Relaxed crystal structures

La2MnTiO6 (Fm-3m), relaxed in r2SCAN+U:
{"group": "Fm-3m", "cell": {"a": 7.95}, "sites": [["La", "8c", 0.25, 0.25, 0.25], ["Mn", "4a", 0, 0, 0], ["Ti", "4b", 0.5, 0.5, 0.5], ["O", "24e", 0.2581, 0, 0]]}

Sr2MnMoO6 (Fm-3m), relaxed in r2SCAN+U:
{"group": "Fm-3m", "cell": {"a": 8.03}, "sites": [["Sr", "8c", 0.25, 0.25, 0.25], ["Mn", "4a", 0, 0, 0], ["Mo", "4b", 0.5, 0.5, 0.5], ["O", "24e", 0.2622, 0, 0]]}

Sr2MnMoO6 (Fm-3m), relaxed in HSE06:
{"group": "Fm-3m", "cell": {"a": 8.009}, "sites": [["Sr", "8c", 0.25, 0.25, 0.25], ["Mn", "4a", 0, 0, 0], ["Mo", "4b", 0.5, 0.5, 0.5], ["O", "24e", 0.2633, 0, 0]]}

La2MnGeO6 (Fm-3m), relaxed in r2SCAN+U:
{"group": "Fm-3m", "cell": {"a": 7.859}, "sites": [["La", "8c", 0.25, 0.25, 0.25], ["Mn", "4a", 0, 0, 0], ["Ge", "4b", 0.5, 0.5, 0.5], ["O", "24e", 0.2624, 0, 0]]}

La2MnGeO6 (Pn-3), relaxed in r2SCAN+U:
{"group": "Pn-3", "origin": 2, "cell": {"a": 7.895}, "sites": [["La", "2a", 0.25, 0.25, 0.25], ["La", "6d", 0.25, 0.75, 0.75], ["Mn", "4b", 0, 0, 0], ["Ge", "4c", 0.5, 0.5, 0.5], ["O", "24h", 0.2643, 0.033, 0.9725]]}

Sr2MnWO6 (Fm-3m), relaxed in r2SCAN+U:
{"group": "Fm-3m", "cell": {"a": 8.054}, "sites": [["Sr", "8c", 0.25, 0.25, 0.25], ["Mn", "4a", 0, 0, 0], ["W", "4b", 0.5, 0.5, 0.5], ["O", "24e", 0.2625, 0, 0]]}

Sr2MnTeO6 (C2/m), relaxed in r2SCAN+U:
{"group": "I2/m", "cell": {"a": 5.734, "b": 5.67, "c": 8.012, "beta": 90.32}, "sites": [["Mn", "2a", 0, 0, 0], ["Te", "2c", 0, 0, 0.5], ["Sr", "4i", 0.5048, 0, 0.2494], ["O", "4i", 0.0648, 0, 0.2637], ["O", "8j", 0.265, 0.2607, 0.9652]]}

Sr2MnTeO6 (I4/m), relaxed in r2SCAN+U:
{"group": "I4/m", "cell": {"a": 5.651, "c": 8.146}, "sites": [["Mn", "2a", 0, 0, 0], ["Te", "2b", 0, 0, 0.5], ["Sr", "4d", 0, 0.5, 0.25], ["O", "4e", 0, 0, 0.2627], ["O", "8h", 0.3093, 0.2168, 0]]}
